Relaxed structures from a DFT study of Mo on Se's site beside a vacancy of Se across the layer in free-standing monolayer 2H-MoSe2

They can include metastable forms and reference structures, such as a clean host or a free molecule. Learned potentials proposed many of the starting structures, and made any amorphous part.

A slab (Mo37Se70), relaxed in HSE06:
107
Lattice="19.6876 0 0 -9.8438 17.05 0 0 0 19" pbc="T T F"
Se 3.356 1.82 7.763
Se 16.33 1.819 7.761
Se 6.594 1.875 7.85
Se 9.844 1.877 7.85
Se 13.093 1.875 7.85
Se -1.615 4.645 7.921
Se 1.616 4.645 7.921
Se 4.928 4.739 7.864
Se 8.21 4.749 7.852
Se 11.478 4.749 7.852
Se 14.76 4.739 7.864
Se -3.279 7.54 7.911
Se 0 7.508 7.94
Se 3.28 7.54 7.911
Se 6.566 7.605 7.879
Se 9.844 7.618 7.871
Se 13.122 7.605 7.879
Se -4.932 10.428 7.907
Se -1.641 10.371 7.919
Se 1.641 10.372 7.919
Se 4.932 10.428 7.907
Se 8.211 10.475 7.897
Se 11.477 10.474 7.897
Se -3.284 13.236 7.902
Se 0 13.216 7.899
Se 3.283 13.236 7.902
Se -6.593 13.321 7.914
Se 6.593 13.321 7.913
Se 9.844 13.358 7.922
Se -4.911 16.084 7.889
Se -1.633 16.068 7.872
Se 1.632 16.067 7.872
Se 4.91 16.083 7.889
Se -8.261 16.283 7.956
Se 8.26 16.283 7.955
Mo 3.339 0.046 9.548
Mo 16.348 0.045 9.548
Mo 1.785 2.689 9.512
Mo 17.901 2.687 9.51
Mo 4.959 2.831 9.488
Mo 8.219 2.842 9.499
Mo 11.468 2.842 9.499
Mo 14.728 2.83 9.488
Mo 3.296 5.626 9.543
Mo 16.392 5.625 9.543
Mo 6.577 5.691 9.51
Mo 9.844 5.703 9.505
Mo 13.111 5.691 9.51
Mo 4.927 8.518 9.547
Mo 14.761 8.518 9.547
Mo 8.208 8.557 9.53
Mo 11.48 8.557 9.53
Mo -1.636 14.185 9.541
Mo 1.635 14.185 9.541
Mo -3.257 17.037 9.519
Mo 0 17.035 9.514
Mo 3.257 17.037 9.519
Mo 0.001 5.613 9.597
Mo -1.64 8.472 9.573
Mo 1.64 8.473 9.573
Mo -3.281 11.346 9.557
Mo 0 11.328 9.561
Mo 3.281 11.346 9.557
Mo -6.573 11.404 9.553
Mo 6.573 11.404 9.553
Mo 9.844 11.428 9.553
Mo -4.915 14.21 9.552
Mo 4.914 14.209 9.551
Mo -8.215 14.311 9.569
Mo 8.215 14.31 9.568
Mo -0.001 0.26 9.664
Mo -0.002 2.403 11.048
Se 3.366 1.888 11.21
Se 6.594 1.895 11.152
Se 9.844 1.892 11.154
Se 13.093 1.895 11.152
Se 16.321 1.887 11.209
Se -1.645 4.604 11.224
Se 1.647 4.606 11.224
Se 4.968 4.712 11.16
Se 8.218 4.739 11.152
Se 11.47 4.739 11.152
Se 14.72 4.712 11.16
Se -3.302 7.526 11.2
Se 0 7.529 11.229
Se 3.302 7.527 11.2
Se 6.581 7.579 11.177
Se 9.844 7.592 11.169
Se 13.106 7.579 11.177
Se -4.937 10.42 11.197
Se -1.646 10.385 11.21
Se 1.646 10.385 11.21
Se 4.937 10.42 11.197
Se 8.212 10.451 11.193
Se 11.476 10.451 11.193
Se -3.276 13.248 11.199
Se 0 13.238 11.196
Se 3.275 13.248 11.199
Se -6.578 13.31 11.203
Se 6.578 13.31 11.203
Se 9.844 13.34 11.206
Se -4.882 16.104 11.192
Se -1.627 16.093 11.176
Se 1.626 16.093 11.176
Se 4.881 16.103 11.192
Se -8.214 16.254 11.239
Se 8.213 16.253 11.238

A slab (Mo37Se70, net moment 2 μB), relaxed in HSE06:
107
Lattice="19.6876 0 0 -9.8438 17.05 0 0 0 19" pbc="T T F"
Se 3.23 1.867 7.829
Se 6.546 1.892 7.836
Se 9.844 1.891 7.831
Se 13.141 1.892 7.836
Se 16.458 1.867 7.829
Se -1.592 4.704 7.83
Se 1.591 4.704 7.83
Se 4.9 4.724 7.837
Se 8.198 4.731 7.821
Se 11.49 4.731 7.82
Se 14.787 4.724 7.837
Se -3.271 7.565 7.836
Se 3.271 7.565 7.837
Se 6.555 7.576 7.821
Se 9.844 7.578 7.816
Se 13.132 7.576 7.821
Se -4.919 10.421 7.831
Se -1.64 10.417 7.841
Se 1.64 10.417 7.841
Se 4.919 10.421 7.832
Se 8.201 10.427 7.821
Se 11.486 10.427 7.821
Se -6.569 13.276 7.836
Se -3.283 13.263 7.841
Se 0 13.261 7.843
Se 3.283 13.263 7.841
Se 6.569 13.276 7.837
Se 9.844 13.286 7.837
Se -1.643 16.103 7.841
Se 1.643 16.103 7.841
Se -8.206 16.161 7.83
Se 8.207 16.162 7.831
Se 0 7.575 7.856
Se -4.924 16.103 7.855
Se 4.924 16.104 7.856
Mo 3.283 -0.001 9.508
Mo 6.563 0.002 9.494
Mo 9.844 0 9.487
Mo 13.125 0.002 9.494
Mo 16.405 0 9.508
Mo 1.652 2.847 9.548
Mo 4.905 2.835 9.486
Mo 8.198 2.841 9.477
Mo 11.489 2.841 9.477
Mo 14.782 2.835 9.486
Mo 18.036 2.847 9.548
Mo -3.268 5.672 9.487
Mo 0 5.684 9.508
Mo 3.267 5.672 9.487
Mo 6.558 5.681 9.471
Mo 9.844 5.682 9.466
Mo 13.129 5.681 9.471
Mo -4.919 8.521 9.477
Mo -1.642 8.524 9.494
Mo 1.642 8.524 9.495
Mo 4.919 8.521 9.478
Mo 8.202 8.525 9.466
Mo 11.485 8.525 9.466
Mo -6.564 11.371 9.477
Mo -3.282 11.366 9.487
Mo 0 11.365 9.492
Mo 3.282 11.366 9.488
Mo 6.564 11.371 9.478
Mo 9.844 11.372 9.472
Mo -8.206 14.226 9.487
Mo -4.923 14.207 9.494
Mo -1.642 14.208 9.492
Mo 1.642 14.209 9.492
Mo 4.924 14.207 9.495
Mo 8.206 14.226 9.487
Mo 9.845 17.039 9.55
Mo 0 1.896 11.01
Se 6.559 1.903 11.136
Se 9.844 1.901 11.128
Se 13.129 1.903 11.136
Se 4.923 4.736 11.125
Se 8.203 4.74 11.12
Se 11.484 4.74 11.12
Se 14.764 4.737 11.125
Se -3.287 7.57 11.136
Se 0 7.59 11.148
Se 3.287 7.57 11.136
Se 6.566 7.576 11.12
Se 9.844 7.578 11.114
Se 13.121 7.576 11.12
Se -4.928 10.416 11.128
Se -1.644 10.421 11.142
Se 1.644 10.421 11.142
Se 4.928 10.416 11.129
Se 8.206 10.417 11.12
Se 11.481 10.417 11.12
Se -6.572 13.26 11.136
Se -3.282 13.257 11.141
Se 0 13.261 11.141
Se 3.282 13.257 11.142
Se 6.572 13.26 11.136
Se 9.844 13.26 11.126
Se -4.911 16.096 11.147
Se -1.638 16.105 11.141
Se 1.637 16.105 11.141
Se 4.911 16.097 11.148
Se 3.271 1.884 11.183
Se 16.416 1.885 11.183
Se -1.627 4.731 11.183
Se 1.626 4.731 11.184
Se -8.199 16.117 11.184
Se 8.2 16.118 11.184

A slab (Mo37Se70), relaxed in HSE06:
107
Lattice="19.6876 0 0 -9.8438 17.05 0 0 0 19" pbc="T T F"
Se 1.61 4.841 7.762
Se 3.277 7.617 7.85
Se 4.903 10.43 7.85
Se 6.526 13.245 7.85
Se 8.095 16.076 7.762
Se 3.186 1.92 7.92
Se 6.525 1.914 7.911
Se 9.853 1.901 7.906
Se 13.189 1.892 7.913
Se 4.924 4.742 7.863
Se 8.225 4.727 7.878
Se 11.533 4.717 7.896
Se 14.846 4.69 7.921
Se -3.248 7.524 7.913
Se 13.165 7.545 7.896
Se -0.015 7.599 7.889
Se 6.574 7.579 7.851
Se 9.875 7.56 7.871
Se -4.923 10.409 7.907
Se -1.667 10.432 7.901
Se 1.61 10.446 7.871
Se 8.207 10.409 7.852
Se 11.503 10.405 7.879
Se -6.598 13.284 7.911
Se -3.327 13.287 7.918
Se -0.043 13.285 7.899
Se 3.243 13.274 7.871
Se 9.84 13.256 7.863
Se -4.987 16.14 7.94
Se -1.686 16.129 7.918
Se 1.616 16.119 7.901
Se 4.896 16.104 7.889
Se -8.274 16.172 7.92
Se 16.588 1.855 7.956
Se -1.517 4.599 7.955
Mo 4.875 2.886 9.542
Mo 8.196 2.851 9.546
Mo 1.577 3.046 9.51
Mo 0.065 5.713 9.547
Mo 3.286 5.723 9.487
Mo 6.573 5.694 9.51
Mo 9.87 5.673 9.529
Mo 4.927 8.54 9.498
Mo 8.217 8.517 9.504
Mo 11.506 8.507 9.53
Mo 1.638 8.554 9.519
Mo -0.022 11.385 9.541
Mo 3.264 11.376 9.514
Mo 6.552 11.354 9.499
Mo 9.84 11.352 9.51
Mo 13.113 11.368 9.546
Mo 1.614 14.217 9.541
Mo 4.895 14.195 9.519
Mo 8.171 14.183 9.487
Mo 11.423 14.227 9.543
Mo 6.569 16.978 9.548
Mo 9.634 17.002 9.51
Mo 3.216 0.038 9.597
Mo 6.513 0.028 9.572
Mo 9.822 0.012 9.556
Mo 11.518 2.834 9.552
Mo 14.857 2.803 9.568
Mo -3.202 5.624 9.568
Mo 13.175 5.655 9.552
Mo -4.899 8.5 9.552
Mo -1.639 8.533 9.551
Mo -3.303 11.379 9.556
Mo -4.971 14.237 9.572
Mo -1.678 14.23 9.56
Mo 3.275 17.045 9.551
Mo -1.418 2.714 9.664
Mo 0.438 1.64 11.047
Se 16.539 1.83 11.237
Se 6.525 1.94 11.199
Se 9.848 1.91 11.196
Se 13.172 1.885 11.202
Se 3.167 1.968 11.224
Se -1.518 4.655 11.238
Se 11.513 4.729 11.192
Se 14.83 4.699 11.205
Se 1.673 4.815 11.209
Se 4.92 4.79 11.159
Se 8.21 4.754 11.176
Se -3.25 7.542 11.203
Se 0.017 7.615 11.191
Se 3.294 7.607 11.152
Se 6.569 7.59 11.152
Se 9.853 7.572 11.169
Se 13.145 7.556 11.192
Se -4.933 10.408 11.197
Se -1.653 10.433 11.198
Se 1.635 10.438 11.176
Se 4.916 10.422 11.154
Se 8.195 10.407 11.152
Se 11.472 10.404 11.176
Se 6.543 13.235 11.152
Se 9.796 13.236 11.16
Se -6.621 13.271 11.2
Se -3.318 13.276 11.21
Se -0.024 13.275 11.196
Se 3.262 13.256 11.176
Se 8.151 16.034 11.209
Se -4.968 16.13 11.229
Se -1.672 16.127 11.21
Se 1.623 16.106 11.198
Se 4.898 16.069 11.192
Se -8.324 16.165 11.223

A slab (Mo37Se70, charge -1, net moment 1 μB), relaxed in r2SCAN+rVV10:
107
Lattice="19.822 0 0 -9.911 17.1663 0 0 0 19" pbc="T T F"
Se 3.374 1.825 7.753
Se 16.448 1.826 7.756
Se 6.636 1.886 7.842
Se 9.911 1.89 7.847
Se 13.186 1.886 7.844
Se 8.261 4.774 7.847
Se 11.561 4.774 7.848
Se -1.606 4.651 7.919
Se 1.605 4.654 7.916
Se 4.945 4.762 7.857
Se 14.876 4.762 7.859
Se -3.29 7.591 7.895
Se -0.001 7.609 7.888
Se 3.29 7.592 7.893
Se 6.604 7.646 7.869
Se 13.218 7.645 7.87
Se 9.911 7.657 7.863
Se -4.961 10.494 7.891
Se -1.655 10.461 7.899
Se 1.653 10.462 7.898
Se 4.96 10.495 7.89
Se 8.264 10.534 7.882
Se 11.558 10.534 7.882
Se -3.305 13.334 7.885
Se -0.001 13.32 7.884
Se 3.304 13.334 7.885
Se -6.632 13.402 7.895
Se 6.631 13.403 7.894
Se 9.911 13.437 7.903
Se -4.943 16.192 7.877
Se -1.645 16.183 7.863
Se 1.644 16.184 7.863
Se 4.942 16.192 7.878
Se -8.31 16.376 7.927
Se 8.308 16.377 7.929
Mo 3.358 0.034 9.541
Mo 16.461 0.034 9.543
Mo 1.781 2.681 9.509
Mo 18.041 2.678 9.514
Mo 4.985 2.834 9.486
Mo 14.837 2.835 9.489
Mo 8.271 2.857 9.501
Mo 11.55 2.857 9.502
Mo 3.298 5.668 9.531
Mo 6.613 5.721 9.507
Mo 9.911 5.733 9.505
Mo 13.208 5.72 9.509
Mo 16.523 5.667 9.534
Mo -4.951 8.572 9.538
Mo 4.95 8.573 9.537
Mo 8.261 8.606 9.523
Mo 11.561 8.606 9.524
Mo -3.304 11.433 9.546
Mo -0.001 11.421 9.55
Mo 3.303 11.434 9.546
Mo -6.614 11.474 9.542
Mo 6.613 11.475 9.541
Mo 9.911 11.495 9.541
Mo -4.947 14.304 9.543
Mo -1.648 14.287 9.536
Mo 1.646 14.287 9.536
Mo 4.946 14.304 9.544
Mo -3.282 17.153 9.517
Mo -0.001 17.152 9.515
Mo 3.28 17.152 9.519
Mo 0.001 0.225 9.648
Mo 0 5.753 9.577
Mo -1.646 8.554 9.559
Mo 1.645 8.554 9.558
Mo -8.267 14.394 9.554
Mo 8.266 14.394 9.554
Mo 0.001 2.329 11.069
Se 3.373 1.89 11.213
Se 6.632 1.904 11.161
Se 9.91 1.903 11.163
Se 13.189 1.904 11.162
Se 16.448 1.89 11.216
Se -1.626 4.62 11.206
Se 1.626 4.621 11.204
Se 4.976 4.741 11.157
Se 14.845 4.741 11.16
Se 8.266 4.768 11.159
Se 11.555 4.768 11.16
Se -3.307 7.578 11.195
Se 0 7.628 11.247
Se 3.307 7.579 11.193
Se 6.615 7.625 11.175
Se 9.91 7.639 11.17
Se 13.205 7.625 11.176
Se -4.966 10.487 11.193
Se -1.659 10.472 11.206
Se 1.658 10.472 11.205
Se 4.965 10.488 11.192
Se 8.265 10.515 11.188
Se 11.556 10.516 11.189
Se -3.299 13.342 11.199
Se -0.001 13.336 11.197
Se 3.298 13.342 11.199
Se -6.622 13.393 11.199
Se 6.622 13.392 11.199
Se 9.911 13.421 11.198
Se -4.92 16.208 11.194
Se -1.641 16.204 11.182
Se 1.639 16.203 11.182
Se 4.918 16.207 11.195
Se -8.273 16.346 11.236
Se 8.273 16.345 11.235

A slab (Mo37Se70, charge -1, net moment 3 μB), relaxed in r2SCAN+rVV10:
107
Lattice="19.822 0 0 -9.911 17.1663 0 0 0 19" pbc="T T F"
Se 3.291 1.86 7.789
Se 6.606 1.895 7.822
Se 9.91 1.899 7.822
Se 13.214 1.895 7.821
Se 16.53 1.861 7.787
Se -1.604 4.706 7.832
Se 1.603 4.704 7.835
Se 4.932 4.759 7.829
Se 8.254 4.766 7.817
Se 11.566 4.766 7.816
Se 14.887 4.76 7.827
Se -3.29 7.615 7.836
Se 0 7.625 7.847
Se 3.29 7.614 7.837
Se 6.6 7.633 7.826
Se 9.91 7.638 7.821
Se 13.221 7.634 7.825
Se -4.955 10.494 7.84
Se -1.651 10.484 7.845
Se 1.652 10.483 7.845
Se 4.955 10.494 7.841
Se 8.26 10.51 7.835
Se 11.561 10.51 7.834
Se -3.304 13.347 7.843
Se 0 13.342 7.843
Se 3.305 13.347 7.843
Se -6.621 13.378 7.849
Se 6.621 13.379 7.85
Se -1.65 16.202 7.833
Se 1.65 16.202 7.833
Se 9.91 13.398 7.859
Se -4.953 16.203 7.85
Se 4.953 16.204 7.851
Se -8.287 16.304 7.868
Se 8.289 16.307 7.871
Mo 3.329 0.01 9.513
Mo 16.492 0.014 9.513
Mo 1.688 2.805 9.509
Mo 4.95 2.843 9.47
Mo 14.871 2.844 9.469
Mo 18.133 2.806 9.506
Mo 8.258 2.858 9.475
Mo 11.563 2.858 9.474
Mo -3.284 5.705 9.484
Mo -0.002 5.73 9.511
Mo 3.282 5.705 9.486
Mo 6.603 5.719 9.474
Mo 9.91 5.723 9.471
Mo 13.217 5.719 9.473
Mo -4.949 8.576 9.488
Mo -1.652 8.577 9.501
Mo 1.651 8.577 9.502
Mo 4.948 8.576 9.489
Mo 8.258 8.589 9.48
Mo 11.563 8.589 9.48
Mo -3.301 11.442 9.498
Mo 0 11.438 9.502
Mo 3.301 11.442 9.499
Mo -6.609 11.455 9.495
Mo 6.609 11.455 9.496
Mo 9.911 11.463 9.494
Mo -8.26 14.341 9.513
Mo -4.95 14.301 9.504
Mo -1.65 14.3 9.497
Mo 1.65 14.3 9.497
Mo 4.951 14.302 9.505
Mo 8.26 14.343 9.514
Mo -3.294 17.16 9.492
Mo 0 17.161 9.486
Mo 3.294 17.161 9.491
Mo 0.004 0.051 9.613
Se 6.608 1.912 11.136
Se 9.911 1.91 11.133
Se 13.214 1.912 11.135
Mo -0.001 2.022 11.069
Se 4.951 4.757 11.124
Se 8.258 4.768 11.127
Se 11.563 4.769 11.126
Se 14.869 4.758 11.122
Se -3.302 7.606 11.148
Se 3.301 7.607 11.149
Se 6.608 7.623 11.134
Se 9.911 7.629 11.13
Se 13.213 7.623 11.133
Se -4.958 10.484 11.146
Se 4.958 10.485 11.147
Se 8.261 10.494 11.144
Se 11.561 10.494 11.143
Se -1.645 16.211 11.149
Se 1.645 16.212 11.149
Se 3.307 1.894 11.175
Se 16.515 1.898 11.173
Se -1.629 4.696 11.168
Se 1.626 4.696 11.17
Se -0.001 7.632 11.167
Se -1.655 10.485 11.157
Se 1.654 10.485 11.157
Se -3.299 13.345 11.158
Se 0 13.347 11.155
Se 3.299 13.346 11.158
Se -6.612 13.36 11.159
Se 6.612 13.362 11.16
Se 9.911 13.372 11.156
Se -4.932 16.206 11.159
Se 4.933 16.207 11.159
Se -8.245 16.258 11.213
Se 8.248 16.263 11.212

A slab (Mo37Se70, charge -1, net moment 3 μB), relaxed in HSE06:
107
Lattice="19.6876 0 0 -9.8438 17.05 0 0 0 19" pbc="T T F"
Se 3.284 1.837 7.788
Se 16.404 1.838 7.788
Se 6.565 1.883 7.828
Se 9.844 1.887 7.827
Se 13.123 1.883 7.828
Se 4.899 4.727 7.837
Se 8.198 4.736 7.824
Se 11.489 4.736 7.824
Se 14.789 4.728 7.837
Se 0 7.608 7.833
Se 6.554 7.582 7.836
Se 9.844 7.588 7.831
Se 13.133 7.582 7.836
Se 8.204 10.438 7.845
Se 11.483 10.438 7.845
Se 0 13.256 7.849
Se -1.639 16.093 7.838
Se 1.639 16.093 7.838
Se -1.588 4.669 7.855
Se 1.588 4.67 7.855
Se -3.266 7.559 7.851
Se 3.266 7.559 7.851
Se -4.922 10.423 7.85
Se -1.643 10.421 7.853
Se 1.643 10.421 7.854
Se 4.922 10.423 7.851
Se -6.579 13.287 7.86
Se -3.283 13.259 7.85
Se 3.284 13.259 7.851
Se 6.579 13.287 7.861
Se 9.844 13.305 7.871
Se -4.918 16.09 7.856
Se 4.918 16.09 7.857
Se -8.234 16.191 7.877
Se 8.235 16.192 7.878
Mo 3.308 0.004 9.51
Mo 16.38 0.005 9.51
Mo 1.688 2.758 9.513
Mo 4.923 2.825 9.471
Mo 8.205 2.839 9.474
Mo 11.483 2.839 9.474
Mo 14.765 2.825 9.47
Mo 18 2.758 9.513
Mo -3.265 5.66 9.491
Mo 3.265 5.66 9.491
Mo 6.558 5.679 9.476
Mo 9.844 5.685 9.472
Mo 13.129 5.679 9.476
Mo 0 5.759 9.507
Mo -4.914 8.519 9.492
Mo -1.636 8.529 9.503
Mo 1.636 8.529 9.503
Mo 4.914 8.519 9.492
Mo 8.202 8.53 9.484
Mo 11.486 8.53 9.483
Mo -6.565 11.376 9.499
Mo -3.282 11.369 9.501
Mo 0 11.367 9.502
Mo 3.282 11.369 9.501
Mo 6.565 11.377 9.499
Mo 9.844 11.383 9.499
Mo -8.206 14.242 9.519
Mo -4.917 14.205 9.506
Mo -1.639 14.206 9.497
Mo 1.639 14.206 9.497
Mo 4.917 14.205 9.507
Mo 8.206 14.243 9.519
Mo -3.27 17.044 9.49
Mo 0 17.046 9.484
Mo 3.27 17.044 9.49
Mo 0.001 0.053 9.619
Se 6.568 1.898 11.128
Se 9.844 1.897 11.125
Se 13.119 1.899 11.128
Mo 0 2.04 11.056
Se 4.92 4.723 11.121
Se 8.203 4.736 11.121
Se 11.484 4.736 11.121
Se 14.767 4.723 11.121
Se -3.276 7.554 11.142
Se 3.276 7.554 11.142
Se 6.562 7.571 11.13
Se 9.844 7.576 11.126
Se 13.125 7.571 11.13
Se -4.924 10.414 11.143
Se 4.924 10.414 11.143
Se 8.205 10.421 11.141
Se 11.483 10.421 11.141
Se 0 13.261 11.149
Se -1.633 16.104 11.142
Se 1.633 16.104 11.142
Se 3.303 1.875 11.17
Se 16.385 1.875 11.17
Se -1.602 4.665 11.159
Se 1.602 4.665 11.159
Se 0 7.611 11.181
Se -1.645 10.423 11.151
Se 1.645 10.423 11.151
Se -6.566 13.27 11.155
Se -3.276 13.258 11.152
Se 3.276 13.258 11.153
Se 6.566 13.27 11.156
Se 9.844 13.277 11.154
Se -8.185 16.146 11.211
Se -4.897 16.096 11.151
Se 4.897 16.097 11.152
Se 8.186 16.147 11.212

A slab (Mo37Se70, charge -2), relaxed in r2SCAN+rVV10:
107
Lattice="19.822 0 0 -9.911 17.1663 0 0 0 19" pbc="T T F"
Se 3.34 1.861 7.778
Se 14.899 4.744 7.849
Se -1.628 4.823 7.772
Se 8.26 4.758 7.839
Se 11.583 4.756 7.841
Se 6.587 7.616 7.843
Se 9.912 7.628 7.834
Se 13.223 7.635 7.837
Se -3.304 7.666 7.847
Se 8.251 10.493 7.836
Se 11.565 10.513 7.841
Se 6.576 13.33 7.843
Se 9.918 13.391 7.85
Se 8.2 16.203 7.768
Se 6.64 1.89 7.85
Se 9.951 1.897 7.853
Se 13.29 1.899 7.862
Se 16.707 1.878 7.92
Se 1.534 4.619 7.925
Se 4.92 4.751 7.854
Se -0.011 7.642 7.865
Se 3.259 7.566 7.865
Se -4.967 10.53 7.853
Se -1.658 10.509 7.861
Se 1.638 10.476 7.868
Se 4.927 10.458 7.852
Se 3.29 13.335 7.858
Se -6.636 13.421 7.865
Se -3.308 13.37 7.87
Se -0.001 13.351 7.867
Se -4.938 16.216 7.868
Se -1.633 16.208 7.862
Se 1.669 16.206 7.866
Se 4.949 16.195 7.861
Se -8.325 16.39 7.923
Mo 3.39 0.059 9.545
Mo 4.982 2.844 9.495
Mo 14.945 2.847 9.513
Mo 8.29 2.855 9.501
Mo 11.61 2.852 9.504
Mo 3.254 5.661 9.519
Mo 6.601 5.709 9.494
Mo 9.918 5.718 9.489
Mo 13.23 5.721 9.491
Mo -3.301 5.751 9.489
Mo -0.093 5.766 9.541
Mo 4.926 8.546 9.505
Mo -4.965 8.611 9.499
Mo -1.655 8.61 9.519
Mo 1.638 8.571 9.526
Mo 8.253 8.579 9.488
Mo 11.564 8.59 9.488
Mo -0.007 11.447 9.524
Mo 3.291 11.429 9.516
Mo 6.588 11.42 9.497
Mo -6.623 11.488 9.506
Mo -3.309 11.462 9.518
Mo 9.905 11.456 9.49
Mo -4.958 14.323 9.528
Mo -1.644 14.31 9.525
Mo 1.653 14.296 9.523
Mo 4.933 14.286 9.515
Mo 8.232 14.29 9.487
Mo -8.286 14.379 9.517
Mo 6.616 17.062 9.536
Mo -3.277 17.155 9.522
Mo 0.02 17.161 9.517
Mo 3.321 17.159 9.523
Mo 19.6 0.023 9.553
Mo 1.742 2.657 9.562
Mo -1.518 3.038 9.555
Mo 0 1.902 11.033
Se 4.948 4.75 11.149
Se 8.267 4.768 11.147
Se 11.58 4.77 11.146
Se 14.888 4.769 11.145
Se 6.602 7.615 11.147
Se 9.912 7.629 11.14
Se 13.213 7.633 11.145
Se 8.257 10.486 11.144
Se 11.553 10.503 11.146
Se 9.898 13.368 11.145
Se 3.377 1.9 11.232
Se 6.643 1.911 11.161
Se 9.949 1.912 11.16
Se 13.281 1.913 11.166
Se 16.693 1.898 11.163
Se 1.559 4.623 11.169
Se -1.681 4.831 11.226
Se 3.278 7.57 11.169
Se -3.324 7.654 11.157
Se -0.016 7.659 11.199
Se -4.978 10.517 11.16
Se -1.665 10.507 11.18
Se 1.646 10.482 11.177
Se 4.943 10.457 11.158
Se 3.297 13.33 11.178
Se 6.595 13.32 11.155
Se -6.646 13.404 11.169
Se -3.307 13.36 11.179
Se 0.002 13.351 11.182
Se -4.92 16.211 11.202
Se -1.628 16.215 11.181
Se 1.664 16.21 11.176
Se 4.939 16.182 11.194
Se 8.216 16.152 11.223
Se -8.341 16.367 11.168

A slab (Mo37Se70, charge -2), relaxed in r2SCAN+rVV10:
107
Lattice="19.822 0 0 -9.911 17.1663 0 0 0 19" pbc="T T F"
Se 3.236 1.877 7.829
Se 6.588 1.895 7.831
Se 9.908 1.899 7.829
Se 13.228 1.894 7.829
Se 16.573 1.875 7.82
Se -1.593 4.724 7.829
Se 1.597 4.735 7.819
Se 4.924 4.749 7.833
Se 14.898 4.75 7.834
Se 8.25 4.758 7.82
Se 11.571 4.758 7.82
Se -3.285 7.617 7.831
Se 0 7.64 7.838
Se 3.286 7.623 7.829
Se 6.595 7.625 7.82
Se 9.911 7.628 7.816
Se 13.227 7.625 7.821
Se -4.948 10.491 7.829
Se -1.649 10.491 7.836
Se 1.649 10.493 7.835
Se 4.95 10.495 7.828
Se 8.256 10.502 7.82
Se 11.566 10.501 7.82
Se -6.604 13.368 7.83
Se -3.3 13.351 7.836
Se -0.001 13.351 7.838
Se 3.3 13.353 7.836
Se 6.607 13.373 7.83
Se 9.91 13.387 7.834
Se -4.946 16.205 7.839
Se -1.653 16.208 7.836
Se 1.649 16.208 7.836
Se 4.944 16.206 7.838
Se -8.261 16.275 7.822
Se 8.266 16.284 7.827
Mo 4.936 2.842 9.484
Mo 14.88 2.841 9.483
Mo 18.163 2.85 9.548
Mo 1.645 2.872 9.547
Mo 8.25 2.853 9.48
Mo 11.567 2.853 9.48
Mo -3.278 5.714 9.484
Mo 3.28 5.719 9.482
Mo 6.597 5.716 9.473
Mo 9.911 5.717 9.47
Mo 13.224 5.715 9.474
Mo 0.006 5.764 9.513
Mo -4.945 8.579 9.481
Mo -1.649 8.59 9.496
Mo 1.649 8.593 9.495
Mo 4.947 8.582 9.479
Mo 8.256 8.584 9.47
Mo 11.566 8.584 9.47
Mo -3.3 11.445 9.49
Mo 0 11.447 9.495
Mo 3.3 11.446 9.489
Mo -6.604 11.451 9.48
Mo 6.605 11.454 9.48
Mo 9.911 11.455 9.474
Mo -8.25 14.325 9.483
Mo -4.946 14.302 9.496
Mo -1.65 14.302 9.495
Mo 1.648 14.303 9.495
Mo 4.946 14.303 9.495
Mo 8.252 14.33 9.484
Mo -6.573 17.14 9.514
Mo 6.567 17.148 9.512
Mo -9.901 17.164 9.548
Mo -3.299 17.158 9.496
Mo -0.001 17.161 9.49
Mo 3.296 17.158 9.495
Mo -0.001 1.907 11.066
Se 6.595 1.909 11.143
Se 9.909 1.909 11.137
Se 13.221 1.908 11.142
Se 4.941 4.76 11.127
Se 8.254 4.767 11.127
Se 11.566 4.767 11.127
Se 14.88 4.758 11.128
Se -3.3 7.617 11.143
Se 3.302 7.621 11.141
Se 6.604 7.625 11.126
Se 9.91 7.628 11.121
Se 13.217 7.624 11.127
Se -4.957 10.486 11.137
Se 4.958 10.49 11.136
Se 8.261 10.494 11.126
Se 11.561 10.493 11.127
Se -6.613 13.355 11.142
Se 6.614 13.36 11.142
Se 9.911 13.367 11.128
Se 3.266 1.894 11.18
Se 16.542 1.893 11.184
Se -1.622 4.742 11.181
Se 1.629 4.754 11.183
Se 0.001 7.658 11.169
Se -1.654 10.494 11.151
Se 1.654 10.496 11.151
Se -3.3 13.345 11.152
Se 3.3 13.346 11.151
Se 0 13.35 11.152
Se -8.261 16.239 11.184
Se -4.931 16.196 11.17
Se -1.647 16.211 11.151
Se 1.644 16.211 11.151
Se 4.929 16.197 11.169
Se 8.265 16.249 11.181
